Relaxed surfaces of CsC8 (P6/mmm)

Miller indices refer to the conventional cell with roughly a = 5.0 Å, c = 6.0 Å. A slab's termination, or an adsorbate's site, needn't be the most stable one. Unless it was free, the lattice is the bulk crystal's, which may come from another functional.

A (0001) slab (48 C and 6 Cs atoms), relaxed in r2SCAN:
54
Lattice="4.9502 0 0 0 8.574 0 0 0 34.5224" pbc="T T F"
Cs 0 0 8.212
C 1.238 0.715 11.221
C 3.713 0.715 11.221
C 0 1.432 11.221
C 2.475 1.432 11.227
C 0 2.861 11.222
C 2.475 2.861 11.198
C 1.239 3.575 11.196
C 3.711 3.575 11.196
C 1.239 4.999 11.196
C 3.711 4.999 11.196
C 0 5.714 11.222
C 2.475 5.713 11.198
C 0 7.142 11.221
C 2.475 7.142 11.227
C 1.238 7.859 11.221
C 3.713 7.859 11.221
Cs 0 0 14.247
Cs 2.475 4.287 14.225
C 1.237 0.714 17.265
C 3.714 0.714 17.265
C 0 1.428 17.264
C 2.475 1.429 17.263
C 0 2.858 17.26
C 2.475 2.859 17.258
C 1.239 3.573 17.257
C 3.712 3.573 17.257
C 1.239 5.001 17.257
C 3.712 5.001 17.257
C 0 5.716 17.26
C 2.475 5.715 17.258
C 0 7.146 17.264
C 2.475 7.145 17.263
C 1.237 7.86 17.265
C 3.714 7.86 17.265
Cs 0 0 20.297
Cs 2.475 4.287 20.275
C 1.236 0.712 23.327
C 3.714 0.712 23.327
C 0 1.426 23.324
C 2.475 1.426 23.3
C 0 2.855 23.296
C 2.475 2.855 23.302
C 1.237 3.572 23.302
C 3.713 3.572 23.302
C 1.237 5.002 23.302
C 3.713 5.002 23.302
C 0 5.719 23.296
C 2.475 5.719 23.302
C 0 7.148 23.324
C 2.475 7.148 23.3
C 1.236 7.862 23.327
C 3.714 7.862 23.327
Cs 2.475 4.287 26.31

A (0001) slab (24 C and 3 Cs atoms), relaxed in r2SCAN with the first 9 atoms held:
27
Lattice="4.9502 0 0 -2.4751 4.287 0 0 0 31.4987" pbc="T T F"
C 1.236 0.714 14.237
C 3.714 0.714 14.237
C 0 1.428 14.237
C 2.475 1.429 14.237
C 0 2.858 14.237
C 2.475 2.859 14.237
C -1.239 3.573 14.237
C 1.239 3.573 14.237
Cs 0 0 17.261
C 1.237 0.714 8.157
C 3.713 0.714 8.157
C 0 1.429 8.157
C 2.475 1.429 8.174
C 0 2.858 8.174
C 2.475 2.859 8.157
C -1.238 3.573 8.157
C 1.238 3.573 8.157
Cs 0 0 11.21
C 1.237 0.714 20.292
C 3.714 0.714 20.292
C 0 1.428 20.292
C 2.475 1.429 20.289
C 0 2.858 20.289
C 2.475 2.859 20.292
C -1.238 3.573 20.292
C 1.238 3.573 20.292
Cs 0 0 23.31
